Relaxed point defects in Al2BeSiN4 (Pmn21)

Each is one defect in a periodic cell, named by the atoms that it adds and removes. Nearby atoms may have rearranged, and its site needn't be the most stable one. Unless it was free, the lattice is the bulk crystal's, which may come from another functional.

Al in place of one N atom (Al33Be16N63Si16, charge -4), loosely relaxed in r2SCAN:
128
Lattice="-5.999 0 9.6468 5.999 0 9.6468 -5.999 10.3764 0" pbc="T T T"
N -5.862 9.116 1.644
N -2.959 4.366 1.762
N -1.778 1.731 1.932
N -4.483 6.676 1.879
Al -1.395 3.498 2.423
Be -2.977 5.952 2.418
Al -4.45 8.392 2.506
Si -0.128 1.481 2.654
N -3.038 0.775 4.215
N -5.994 6.005 4.167
N -2.998 5.971 4.212
N -4.457 3.523 4.282
N -1.554 3.557 4.332
N -7.544 8.688 4.268
N -0.141 0.783 4.378
N -4.439 8.652 4.358
Al 1.475 1.699 4.639
Si -2.997 4.356 4.827
Be 0.043 4.35 4.83
Al -1.483 6.872 4.812
Al -1.566 1.747 4.87
Al -4.494 6.858 4.867
Si -2.974 9.508 4.859
Be -6.064 9.569 4.871
N -8.99 9.565 6.533
N -4.566 1.7 6.65
N -6.021 4.444 6.589
N -3 4.397 6.566
N 0.008 4.417 6.634
N -2.999 9.537 6.601
N -1.46 1.732 6.72
N 1.479 1.668 6.675
N -7.462 6.899 6.708
N -4.543 6.863 6.734
N -1.445 6.852 6.701
N -6.02 9.596 6.658
Be -2.964 0.856 7.197
Si 0.008 0.874 7.212
Al -4.513 3.51 7.169
Al -1.502 3.514 7.243
Al 1.518 3.469 7.191
Si 0.016 6.031 7.24
Al -4.516 8.686 7.247
Al -1.486 8.668 7.222
Be 3.004 0.836 7.25
Be -2.999 6.013 7.277
Si -6.018 6.054 7.253
Al -7.529 8.715 7.302
N -2.915 0.856 8.835
N 0.02 0.845 8.978
N 3.036 0.771 9.026
N -4.467 3.607 8.989
N -8.979 5.952 9.026
N -2.997 5.977 9.028
N 0.009 5.999 8.99
N -6.023 6.061 8.984
N -10.433 8.612 8.983
N -7.516 3.501 9.12
N -1.54 3.543 9.129
N 1.566 3.511 9.114
N -4.471 8.715 9.131
N -1.576 8.657 9.078
N -7.613 8.772 9.178
Al -4.494 1.744 9.617
Al -1.515 1.714 9.613
Al 1.539 1.694 9.626
Al -4.496 6.898 9.637
Al 1.517 6.88 9.63
Si -2.979 9.529 9.641
Be 0.123 9.467 9.611
Al 4.595 1.675 9.745
Si -3.037 4.343 9.657
Be -0.002 4.348 9.665
Si 3.037 4.33 9.664
Be -5.976 4.372 9.664
Al -1.497 6.881 9.652
Al -7.526 6.953 9.655
Be -6.053 9.572 9.661
Si -9.234 9.732 9.689
Al -4.703 0.246 11.328
N -3.046 4.385 11.394
N -0.016 4.353 11.446
N -5.98 4.505 11.373
N -2.964 9.534 11.393
N -1.407 1.654 11.522
N 1.446 1.658 11.522
N -1.476 6.787 11.538
N -7.45 6.871 11.544
N -4.522 6.887 11.527
N -9.02 9.452 11.532
N -5.987 9.595 11.452
Al -4.588 3.19 11.924
Al -1.572 3.46 12.021
Al 1.532 3.468 12.025
Si -5.974 6.042 12.042
Al -1.428 8.647 12.015
Al -4.471 8.676 12.029
Si 0.018 0.84 12.055
Be 2.946 0.837 12.081
Be -3.002 5.968 12.064
Si -0.009 5.97 12.054
Al -7.476 8.658 12.071
Be -2.823 0.946 12.246
N -0.001 0.813 13.799
N -5.988 6.01 13.797
N -1.537 3.514 13.925
N -2.978 5.964 13.852
N -4.448 8.693 13.922
N -2.92 0.743 13.953
N -4.443 3.567 14
N -7.511 8.677 13.967
Al 1.486 1.706 14.437
Al -4.484 6.874 14.429
Si -2.986 9.531 14.449
Al -1.481 1.717 14.484
Si -3.001 4.343 14.479
Be -0.023 4.367 14.472
Al -1.501 6.901 14.458
Be -5.998 9.542 14.473
N -2.968 4.386 16.241
N -5.998 9.594 16.206
N -1.459 1.696 16.333
N -4.535 6.845 16.311
Si -0.011 0.843 16.85
Al -4.489 8.667 16.804
Al -1.486 3.481 16.898
Be -2.987 6.01 16.905
N -0.038 0.768 18.532

Al in place of one N atom (Al33Be16N63Si16, charge +3, atomic moments summing to 0.5 μB), loosely relaxed in r2SCAN:
128
Lattice="-5.999 0 9.6468 5.999 0 9.6468 -5.999 10.3764 0" pbc="T T T"
N -3.023 4.391 1.742
N -6.051 9.601 1.768
N -1.577 1.682 1.871
N -4.56 6.878 1.862
Si -0.141 0.845 2.369
Al -1.529 3.498 2.386
Be -3.038 6.006 2.406
Al -4.574 8.663 2.375
N 0 0.837 4.126
N -6.03 6.016 4.147
N -3.035 0.78 4.203
N -3.03 5.981 4.182
N -4.496 3.517 4.277
N -1.569 3.527 4.279
N -7.566 8.717 4.288
N -4.538 8.7 4.272
Al -1.529 1.723 4.8
Al 1.474 1.729 4.812
Si -3.029 4.355 4.813
Be -0.047 4.376 4.819
Al -4.539 6.872 4.808
Al -1.526 6.881 4.783
Be -6.061 9.546 4.829
Si -3.152 9.457 4.893
N -6.029 4.426 6.601
N -3.033 4.387 6.559
N -0.021 4.43 6.581
N -9.025 9.576 6.588
N -6.027 9.611 6.6
N -3.046 9.55 6.586
N -4.578 1.687 6.698
N -1.483 1.686 6.7
N 1.447 1.679 6.679
N -7.485 6.874 6.702
N -4.57 6.877 6.692
N -1.48 6.893 6.662
Be -3.023 0.843 7.221
Si -0.02 0.851 7.218
Al -4.532 3.511 7.214
Al -1.521 3.517 7.192
Al 1.47 3.508 7.208
Si -6.023 6.044 7.228
Be -3.033 6.03 7.23
Si -0.027 6.049 7.215
Al -7.52 8.679 7.217
Al -1.527 8.674 7.24
Be 2.96 0.838 7.263
Al -4.556 8.666 7.253
N -6.039 0.818 8.995
N -0.011 0.82 8.967
N 2.969 0.771 9.004
N -9.036 5.962 8.999
N -6.018 6 8.974
N -3.028 5.983 8.994
N -0.034 6.019 8.96
N -3.034 0.794 9.069
N -7.566 3.526 9.129
N -4.487 3.526 9.128
N -1.563 3.542 9.083
N 1.516 3.523 9.096
N -10.497 8.706 9.108
N -7.571 8.703 9.131
N -4.506 8.71 9.13
N -1.578 8.711 9.112
Al -1.495 1.748 9.546
Al -4.556 1.731 9.587
Al 1.493 1.721 9.596
Al 4.444 1.713 9.622
Si -3.011 4.375 9.625
Be -0.017 4.389 9.633
Si 2.967 4.355 9.645
Al -7.531 6.858 9.587
Al -4.524 6.89 9.626
Al -1.532 6.895 9.624
Al 1.469 6.884 9.614
Si -9.045 9.52 9.602
Si -3.037 9.536 9.648
Be -6.02 9.563 9.63
Be -6.029 4.371 9.66
Be -0.051 9.547 9.651
N -5.997 4.38 11.429
N -2.994 4.437 11.367
N -0.002 4.446 11.407
N -9.057 9.57 11.373
N -3.045 9.57 11.397
N -1.372 1.737 11.463
N 1.486 1.697 11.507
N -7.48 6.813 11.488
N -4.57 6.871 11.519
N -1.481 6.88 11.515
N -6.045 9.624 11.459
Al -3.078 1.026 11.886
Al -7.539 8.59 11.872
Si 0.062 0.894 11.959
Al -4.458 3.501 12.007
Al 1.482 3.52 12.029
Al -1.496 3.561 12.009
Si -6.004 6.012 12.042
Si -0.023 6.056 12.045
Al -4.527 8.668 12.042
Al -1.55 8.674 12.039
Be 2.964 0.831 12.063
Be -3.018 6.049 12.06
Be -7.429 10.313 13.524
N -0.09 0.813 13.786
N -6.024 6.018 13.787
N -3.027 5.986 13.831
N -2.9 0.741 13.853
N -4.455 3.5 13.9
N -1.556 3.574 13.901
N -4.472 8.711 13.947
N -7.617 8.759 13.86
Al 1.494 1.725 14.459
Si -3.022 4.38 14.454
Be -0.012 4.404 14.474
Al -4.519 6.884 14.454
Al -1.527 6.9 14.454
Si -3.004 9.543 14.483
Al -1.495 1.897 14.574
Be -5.812 9.509 14.605
N -3.024 4.377 16.196
N -4.565 6.874 16.336
N -6.021 9.615 16.269
N -1.483 1.707 16.389
Si -0.024 0.862 16.9
Al -1.526 3.539 16.908
Be -3.032 6.023 16.88
Al -4.518 8.666 16.875

Al in place of one N atom (Al33Be16N63Si16, charge +1, atomic moments summing to 0.4 μB), loosely relaxed in r2SCAN:
128
Lattice="-5.999 0 9.6468 5.999 0 9.6468 -5.999 10.3764 0" pbc="T T T"
N -6 9.535 1.616
N -2.979 4.383 1.746
N -1.458 1.681 1.848
N -4.526 6.865 1.867
Al -4.517 8.692 2.338
Si -0.001 0.764 2.37
Al -1.483 3.468 2.399
Be -2.97 6.008 2.4
N -6 6.029 4.123
N -3.02 0.81 4.191
N -2.958 5.953 4.173
N -4.455 3.545 4.279
N -1.522 3.496 4.301
N -7.527 8.723 4.26
N -4.471 8.725 4.255
Al -5.998 10.078 4.555
Al -4.442 6.872 4.672
Si -2.98 4.338 4.812
Be -0.001 4.356 4.838
Al -1.487 6.907 4.788
Si -2.994 9.577 4.807
Al -1.482 1.686 4.899
Al 1.482 1.686 4.9
Be -6.01 8.041 6.02
N -2.998 4.423 6.567
N 0 4.434 6.619
N -6 4.466 6.59
N -7.332 7.045 6.583
N -4.691 7.054 6.575
N -9.024 9.613 6.557
N -2.981 9.61 6.557
N -4.547 1.719 6.686
N -1.454 6.885 6.687
N -6.004 9.533 6.692
N -1.531 1.728 6.81
N 1.529 1.728 6.811
Si -0.002 0.902 7.155
Al -4.503 3.519 7.208
Si -6.003 6.051 7.233
Si 0.002 6.052 7.232
Al -1.485 8.709 7.195
Be -3.033 0.885 7.269
Be 3.03 0.884 7.269
Al -1.501 3.524 7.253
Al 1.503 3.526 7.253
Be -2.851 5.984 7.265
Al -4.388 8.781 7.349
Al -7.62 8.783 7.354
N -0.001 0.817 8.944
N -5.999 0.834 8.95
N -3.016 0.785 9.029
N 3.015 0.785 9.029
N -8.987 5.982 8.994
N -6 6.043 8.958
N -3.009 5.981 8.993
N 0.001 6.03 8.977
N -7.531 3.539 9.094
N -4.468 3.54 9.093
N -1.543 3.55 9.132
N 1.543 3.551 9.133
N -10.441 8.707 9.075
N -1.559 8.706 9.075
N -7.561 8.718 9.174
N -4.439 8.717 9.172
Al -4.509 1.721 9.62
Al -1.499 1.714 9.601
Al 1.498 1.714 9.6
Al 4.508 1.721 9.62
Si -3.012 4.352 9.648
Si 3.012 4.354 9.648
Al -4.495 6.903 9.649
Al -1.505 6.909 9.618
Al 1.507 6.909 9.617
Be -0.001 9.548 9.575
Be -6 4.369 9.655
Be 0 4.382 9.664
Al -7.503 6.903 9.652
Si -9.027 9.562 9.672
Be -6 9.596 9.679
Si -2.973 9.561 9.671
N -6 4.425 11.427
N -3.022 4.383 11.392
N 0 4.427 11.425
N -9.009 9.58 11.406
N -5.999 9.625 11.435
N -2.99 9.579 11.406
N -4.542 1.681 11.494
N -1.459 1.694 11.503
N 1.458 1.694 11.503
N -7.453 6.877 11.526
N -4.546 6.876 11.524
N -1.474 6.866 11.514
Si 0 0.875 12.045
Al -4.518 3.467 12.046
Al -1.504 3.499 12.02
Al 1.504 3.498 12.021
Be -3.031 6.007 12.046
Si 0 6.042 12.017
Al -7.498 8.7 12.035
Al -4.501 8.699 12.035
Al -1.483 8.693 11.986
Be -3.021 0.858 12.067
Be 3.02 0.858 12.067
Si -5.999 6.037 12.059
N -2.979 0.811 13.838
N 0 0.844 13.795
N -6 6.007 13.805
N -3.045 5.951 13.818
N -4.478 3.496 13.948
N -1.545 3.544 13.924
N -7.548 8.716 13.93
N -4.451 8.716 13.93
Al -1.562 6.867 14.317
Al -1.497 1.731 14.44
Al 1.496 1.732 14.44
Al -4.513 6.908 14.435
Si -3.02 4.336 14.458
Be -0.001 4.385 14.456
Be -6 9.59 14.465
Si -3.007 9.576 14.454
N -3 4.423 16.212
N -6.001 9.639 16.234
N -1.454 1.718 16.333
N -4.543 6.887 16.333
Al -4.518 8.71 16.843
Si -0.001 0.886 16.861
Al -1.498 3.518 16.854
Be -3.126 5.997 16.903

Al in place of one N atom (Al33Be16N63Si16, charge +5, atomic moments summing to 0.4 μB), loosely relaxed in r2SCAN:
128
Lattice="-5.999 0 9.6468 5.999 0 9.6468 -5.999 10.3764 0" pbc="T T T"
N -3.027 4.383 1.747
N -6.033 9.603 1.772
N -1.48 1.709 1.863
N -4.568 6.865 1.856
Al -1.53 3.528 2.395
Be -3.046 6.006 2.405
Al -4.566 8.626 2.389
Si -0.3 0.71 2.503
N -6.032 6.016 4.142
N -3.03 0.791 4.219
N -0.003 0.836 4.162
N -3.035 5.985 4.176
N -4.493 3.513 4.305
N -1.563 3.534 4.281
N -7.553 8.717 4.279
N -4.549 8.697 4.278
Al 1.487 1.727 4.836
Al -1.539 1.751 4.835
Si -3.023 4.369 4.81
Be -0.074 4.396 4.84
Al -4.543 6.864 4.817
Al -1.533 6.879 4.793
Si -3.161 9.443 4.904
Be -6.052 9.501 4.868
N -3.013 4.406 6.55
N -6.056 4.45 6.582
N -0.018 4.431 6.578
N -9.017 9.573 6.583
N -6.024 9.609 6.611
N -3.047 9.554 6.593
N -1.473 1.687 6.713
N 1.45 1.68 6.688
N -7.495 6.881 6.696
N -4.571 6.878 6.698
N -1.482 6.889 6.668
N -4.583 1.702 6.797
Be -2.931 0.799 7.194
Si -0.006 0.847 7.233
Al -1.514 3.527 7.199
Al 1.47 3.513 7.218
Al -4.541 3.605 7.155
Be -3.024 6.044 7.234
Si -6.037 6.063 7.227
Si -0.024 6.05 7.217
Al -7.514 8.672 7.225
Al -1.532 8.662 7.243
Be 2.95 0.84 7.271
Al -4.552 8.664 7.267
N 0.002 0.82 8.98
N 2.984 0.78 9.019
Al -4.503 1.741 8.997
N -9.036 5.96 9
N -6.021 6.006 8.97
N -3.028 5.981 9.002
N -0.034 6.011 8.959
N -2.984 0.776 9.074
N -7.561 3.528 9.13
N -1.562 3.54 9.083
N 1.515 3.522 9.101
N -4.488 3.553 9.08
N -10.502 8.707 9.103
N -7.565 8.699 9.132
N -4.499 8.717 9.144
N -1.569 8.712 9.121
Al -1.472 1.755 9.548
Al 1.504 1.725 9.601
Al 4.468 1.722 9.609
Be -6.038 4.382 9.636
Si -3.012 4.368 9.602
Be -0.007 4.387 9.634
Si 2.964 4.354 9.646
Al -7.534 6.858 9.586
Al -4.525 6.892 9.623
Al -1.528 6.889 9.613
Al 1.466 6.876 9.608
Si -9.042 9.497 9.593
Be -0.042 9.543 9.629
Be -6.019 9.562 9.634
Si -3.029 9.542 9.651
N -6.032 4.427 11.41
N -3.003 4.381 11.354
N 0.001 4.435 11.409
N -9.067 9.523 11.36
N -3.033 9.583 11.408
N -1.416 1.739 11.475
N 1.475 1.699 11.52
N -7.5 6.825 11.486
N -4.571 6.874 11.52
N -1.489 6.857 11.508
N -6.054 9.631 11.472
Al -3.015 0.894 11.903
Al -7.536 8.588 11.889
Si 0.051 0.894 11.978
Al 1.482 3.521 12.048
Al -1.485 3.568 12.016
Si -0.021 6.043 12.043
Si -6.031 6.058 12.042
Al -1.567 8.632 12.034
Al -4.528 8.674 12.038
Be 2.917 0.815 12.087
Al -4.515 3.731 12.083
Be -3.014 6.064 12.063
Be -7.403 10.29 13.592
N -2.905 0.736 13.842
N -0.086 0.82 13.811
N -6.028 6.022 13.786
N -3.03 5.982 13.822
N -4.442 3.488 13.903
N -1.555 3.581 13.897
N -7.631 8.748 13.867
N -4.458 8.711 13.944
Al 1.497 1.73 14.499
Si -3.007 4.388 14.469
Be -0.024 4.417 14.469
Al -4.519 6.883 14.456
Al -1.528 6.896 14.455
Si -2.993 9.536 14.48
Al -1.502 1.911 14.564
Be -5.774 9.497 14.611
N -3.028 4.38 16.199
N -4.563 6.874 16.334
N -6.023 9.603 16.255
N -1.504 1.711 16.375
Si -0.09 0.832 16.874
Al -1.533 3.547 16.909
Be -3.036 6.027 16.884
Al -4.516 8.659 16.873
N -0.05 0.797 18.622

Al in place of one N atom (Al33Be16N63Si16, charge -1, atomic moments summing to 0.5 μB), loosely relaxed in r2SCAN:
128
Lattice="-5.999 0 9.6468 5.999 0 9.6468 -5.999 10.3764 0" pbc="T T T"
N -3.002 4.367 1.759
N -6.082 9.509 1.792
N -1.582 1.641 1.897
N -4.548 6.867 1.895
Al -1.475 3.461 2.387
Be -3.012 6.01 2.424
Al -4.523 8.708 2.406
Si -0.145 0.769 2.468
N -0.098 0.74 4.249
N -3.024 0.765 4.22
N -6.008 6.008 4.165
N -3.003 5.964 4.195
N -4.461 3.509 4.302
N -1.535 3.51 4.285
N -7.565 8.682 4.299
N -4.455 8.701 4.302
Al 1.48 1.727 4.61
Al -1.53 1.703 4.832
Si -2.987 4.343 4.805
Al -4.502 6.89 4.801
Al -1.512 6.887 4.825
Be -0.016 4.394 4.897
Be -6.033 9.543 4.877
Si -2.994 9.505 4.86
N -2.986 4.387 6.545
N 1.459 1.669 6.635
N -6.034 4.437 6.58
N -9.009 9.532 6.557
N -3.007 9.536 6.597
N -6.01 9.592 6.637
N -4.566 1.689 6.733
N -1.462 1.689 6.703
N -0.029 4.423 6.657
N -7.467 6.873 6.717
N -4.551 6.862 6.696
N -1.465 6.865 6.712
Al -4.516 3.551 7.137
Be -2.928 0.775 7.194
Be 2.967 0.829 7.226
Si 0.013 0.858 7.216
Al 1.492 3.472 7.185
Si -6.011 6.043 7.238
Al -7.503 8.678 7.239
Al -4.516 8.668 7.235
Al -1.504 8.668 7.24
Al -1.517 3.487 7.252
Be -3.005 6.019 7.25
Si -0.013 6.036 7.264
N -2.922 0.694 8.874
N 0.003 0.827 8.976
N 2.995 0.765 9.011
N -4.484 3.602 8.984
N -9.007 5.956 9.043
N -6.009 6.01 8.982
N -3.009 5.979 9.008
N -0.008 6.006 9.009
N -7.534 3.499 9.139
N -1.577 3.504 9.144
N 1.536 3.506 9.107
N -10.456 8.695 9.127
N -7.53 8.679 9.125
N -4.47 8.698 9.121
N -1.556 8.686 9.117
Al -4.472 1.712 9.232
Al -1.534 1.68 9.647
Al 1.507 1.698 9.628
Al -7.508 6.879 9.638
Al -4.506 6.888 9.636
Al -1.517 6.883 9.647
Si -8.988 9.525 9.632
Si -3.008 9.526 9.649
Al 4.508 1.675 9.655
Si 2.994 4.329 9.657
Be -5.983 4.361 9.657
Si -3.042 4.356 9.651
Be -0.016 4.353 9.676
Al 1.497 6.888 9.655
Be -5.998 9.558 9.655
Be -0.018 9.551 9.68
N -6.017 4.468 11.436
N -2.983 4.52 11.39
N -8.958 9.53 11.394
N -3.02 9.545 11.4
N -5.992 9.601 11.447
Al -4.241 1.638 11.487
N -1.329 1.661 11.537
N 1.509 1.668 11.528
N -0.015 4.403 11.452
N -7.477 6.861 11.526
N -4.561 6.879 11.531
N -1.468 6.856 11.533
Al -1.567 3.477 12.033
Al 1.493 3.48 12.047
Al -7.477 8.641 12.048
Al -4.509 8.668 12.045
Si 0.085 0.843 12.07
Be 2.977 0.83 12.071
Si -0.011 6.03 12.064
Si -6.026 6.064 12.067
Be -2.973 6.066 12.075
Al -1.542 8.634 12.062
Be -2.557 0.647 12.232
Al -4.48 3.753 12.222
N 0.016 0.816 13.821
N -6.012 6.026 13.818
N -2.925 0.731 13.906
N -1.573 3.526 13.938
N -2.997 5.988 13.873
N -7.538 8.686 13.939
N -4.473 8.695 13.932
N -4.494 3.648 14.104
Al -1.49 1.725 14.47
Al 1.504 1.7 14.479
Si -2.994 4.385 14.541
Be -0.03 4.379 14.469
Al -4.506 6.893 14.475
Al -1.504 6.895 14.477
Be -6.003 9.538 14.479
Si -3.014 9.516 14.468
N -6.012 9.584 16.23
N -1.478 1.694 16.335
N -2.979 4.395 16.279
N -4.554 6.863 16.368
Si -0.056 0.824 16.84
Al -1.493 3.488 16.901
Be -3.004 6.016 16.928
Al -4.513 8.676 16.88
N -0.056 0.765 18.551

Al in place of one N atom (Al33Be16N63Si16, charge -3, atomic moments summing to 0.4 μB), loosely relaxed in r2SCAN:
128
Lattice="-5.999 0 9.6468 5.999 0 9.6468 -5.999 10.3764 0" pbc="T T T"
N -5.864 9.168 1.617
N -2.966 4.37 1.764
N -1.769 1.728 1.931
N -4.486 6.696 1.875
Al -1.409 3.504 2.426
Be -2.983 5.959 2.419
Al -4.466 8.423 2.471
Si -0.146 1.484 2.688
N -3.036 0.778 4.223
N -5.992 6.007 4.162
N -3.001 5.972 4.209
N -4.459 3.522 4.29
N -1.557 3.556 4.34
N -7.535 8.697 4.265
N -4.436 8.667 4.326
N -0.142 0.812 4.397
Al 1.482 1.704 4.674
Si -3.001 4.36 4.832
Be 0.033 4.355 4.838
Al -1.488 6.876 4.803
Al -1.579 1.753 4.901
Al -4.494 6.87 4.852
Si -2.977 9.515 4.854
Be -6.057 9.581 4.863
N -8.986 9.557 6.538
N -6.017 4.437 6.592
N -3.003 4.396 6.574
N 0.003 4.415 6.637
N -2.999 9.538 6.594
N -6.009 9.597 6.649
N -4.562 1.689 6.671
N 1.477 1.67 6.684
N -7.458 6.886 6.696
N -4.541 6.865 6.723
N -1.449 6.853 6.695
N -1.477 1.721 6.755
Be -2.97 0.832 7.219
Si 0.008 0.87 7.219
Al -4.513 3.508 7.172
Al 1.515 3.472 7.198
Si -6.011 6.048 7.242
Si 0.011 6.031 7.238
Al -4.51 8.682 7.243
Al -1.491 8.664 7.214
Be 3 0.834 7.251
Al -1.505 3.515 7.253
Be -2.999 6.014 7.271
Al -7.508 8.693 7.257
N -2.934 0.794 8.888
N 0.015 0.833 8.984
N 3.029 0.768 9.024
N -4.462 3.585 9.007
N -8.979 5.947 9.023
N -6.01 6.043 8.976
N -2.996 5.969 9.029
N 0.007 6 8.988
N -10.415 8.632 9.005
N -7.518 3.495 9.126
N -1.546 3.53 9.138
N 1.561 3.509 9.117
N -7.569 8.729 9.144
N -4.463 8.709 9.128
N -1.566 8.659 9.077
Al -1.514 1.703 9.625
Al 1.533 1.692 9.629
Al -4.51 1.752 9.554
Al -7.51 6.913 9.649
Al -4.493 6.893 9.638
Al 1.517 6.872 9.628
Be 0.046 9.436 9.598
Si -2.981 9.529 9.642
Si -9.086 9.604 9.626
Al 4.572 1.668 9.737
Si -3.032 4.341 9.664
Be 0.001 4.346 9.67
Si 3.031 4.326 9.667
Be -5.984 4.371 9.666
Al -1.498 6.877 9.654
Be -6.016 9.567 9.658
Al -4.697 0.317 11.344
N -3.056 4.367 11.4
N -0.013 4.36 11.446
N -5.985 4.505 11.377
N -9.037 9.493 11.434
N -2.967 9.537 11.392
N -5.99 9.6 11.445
N -1.402 1.665 11.529
N 1.449 1.66 11.524
N -1.473 6.798 11.539
N -7.456 6.883 11.538
N -4.523 6.886 11.526
Al -4.598 3.21 11.98
Al -1.561 3.47 12.029
Al 1.528 3.469 12.032
Si -5.978 6.048 12.044
Al -4.474 8.676 12.031
Al -1.424 8.662 12.009
Si 0.022 0.844 12.061
Be 2.944 0.84 12.083
Be -3.009 5.969 12.067
Si -0.007 5.976 12.053
Al -7.49 8.678 12.052
Be -2.817 1.002 12.257
N 0.001 0.813 13.805
N -5.991 6.012 13.798
N -1.538 3.519 13.932
N -2.982 5.966 13.851
N -7.525 8.684 13.945
N -4.447 8.694 13.924
N -2.918 0.751 13.953
N -4.446 3.57 14.005
Al 1.487 1.705 14.447
Al -4.486 6.876 14.433
Al -1.5 6.901 14.445
Si -2.986 9.533 14.448
Al -1.476 1.722 14.489
Si -3.001 4.348 14.485
Be -0.02 4.368 14.472
Be -5.997 9.542 14.467
N -2.97 4.383 16.244
N -5.999 9.588 16.208
N -1.458 1.694 16.34
N -4.536 6.847 16.321
Al -4.489 8.665 16.806
Si -0.018 0.835 16.851
Al -1.486 3.482 16.9
Be -2.986 6.005 16.902
N -0.041 0.753 18.541

Al in place of one Be atom (Al33Be15N64Si16, charge +1), loosely relaxed in r2SCAN:
128
Lattice="-5.999 0 9.6468 5.999 0 9.6468 -5.999 10.3764 0" pbc="T T T"
N -2.999 4.366 1.754
N -6 9.608 1.788
N -1.458 1.681 1.878
N -4.54 6.864 1.885
Si -0.002 0.846 2.42
Al -1.52 3.472 2.439
Be -3.003 6.014 2.432
Al -4.504 8.679 2.399
N -2.997 0.771 4.2
N -0.001 0.82 4.164
N -6 6.002 4.17
N -2.996 5.959 4.201
N -4.46 3.513 4.308
N -1.543 3.509 4.309
N -7.54 8.703 4.29
N -4.459 8.703 4.291
Al -1.504 1.693 4.823
Al 1.502 1.693 4.823
Si -2.998 4.346 4.833
Al -4.493 6.893 4.799
Al -1.506 6.892 4.825
Si -3 9.529 4.827
Be -6 9.553 4.837
Be -0.001 4.366 4.852
N -6.001 4.418 6.649
N -2.993 4.379 6.579
N -0.001 4.421 6.616
N -9.001 9.564 6.574
N -6 9.608 6.611
N -3 9.563 6.574
N -4.541 1.668 6.697
N -1.46 1.677 6.711
N 1.457 1.676 6.711
N -7.464 6.871 6.695
N -4.536 6.871 6.695
N -1.462 6.866 6.714
Be -2.995 0.82 7.248
Si -0.002 0.847 7.244
Be 2.993 0.82 7.248
Al -4.483 3.471 7.177
Al -1.49 3.488 7.222
Al 1.488 3.488 7.223
Si -0.001 6.038 7.244
Si -6 6.066 7.201
Al -7.498 8.686 7.215
Al -4.502 8.685 7.215
Al -1.499 8.68 7.225
Be -2.996 6.017 7.251
N -6 0.824 8.984
N -2.992 0.769 9.023
N -0.001 0.814 8.991
N 2.989 0.77 9.023
N -8.995 5.959 9.033
N -3.005 5.959 9.033
N -0.001 6.003 8.993
N -5.999 6.073 8.968
N -7.584 3.484 9.092
N -4.415 3.485 9.092
N -1.529 3.512 9.118
N 1.526 3.513 9.118
N -10.458 8.703 9.119
N -7.542 8.711 9.11
N -4.459 8.712 9.11
N -1.543 8.703 9.119
Al -4.481 1.663 9.639
Al -1.498 1.697 9.639
Al 1.496 1.698 9.639
Al 4.479 1.662 9.639
Al -6 4.34 9.621
Al -7.524 6.927 9.641
Al -4.475 6.928 9.641
Al -1.498 6.893 9.638
Al 1.497 6.893 9.638
Si -2.96 4.344 9.657
Si 2.959 4.344 9.656
Be -0.002 4.365 9.668
Si -8.998 9.531 9.651
Si -3.002 9.531 9.651
Be -0.001 9.549 9.664
Be -6.001 9.558 9.663
N -3.003 4.366 11.401
N -0.001 4.416 11.444
N -8.999 9.561 11.398
N -6 9.604 11.436
N -3.002 9.561 11.398
N -4.544 1.681 11.525
N -1.46 1.677 11.532
N 1.458 1.678 11.532
N -6 4.41 11.488
N -7.455 6.864 11.528
N -4.545 6.864 11.528
N -1.461 6.864 11.532
Al -1.498 8.68 12.046
Be -2.995 0.821 12.077
Si -0.001 0.846 12.063
Be 2.993 0.821 12.078
Al -4.481 3.471 12.086
Al -1.492 3.485 12.057
Al 1.49 3.486 12.058
Be -2.997 6.014 12.078
Si -0.001 6.036 12.065
Si -6 6.06 12.091
Al -7.497 8.683 12.054
Al -4.503 8.683 12.054
N -3.004 0.771 13.846
N -0.001 0.811 13.81
N -6 6.01 13.825
N -3.004 5.959 13.848
N -7.541 8.698 13.943
N -4.46 8.699 13.943
N -4.459 3.509 13.956
N -1.542 3.512 13.954
Al -1.508 6.894 14.447
Al -1.505 1.689 14.45
Al 1.503 1.69 14.45
Si -3.004 4.346 14.48
Be -0.002 4.365 14.485
Al -4.494 6.892 14.471
Be -6.001 9.549 14.489
Si -3 9.529 14.473
N -3.009 4.379 16.226
N -1.461 1.669 16.344
N -6 9.603 16.263
N -4.539 6.865 16.361
Al -1.52 3.472 16.823
Si -0.001 0.844 16.879
Be -3.005 6.016 16.897
Al -4.503 8.679 16.871
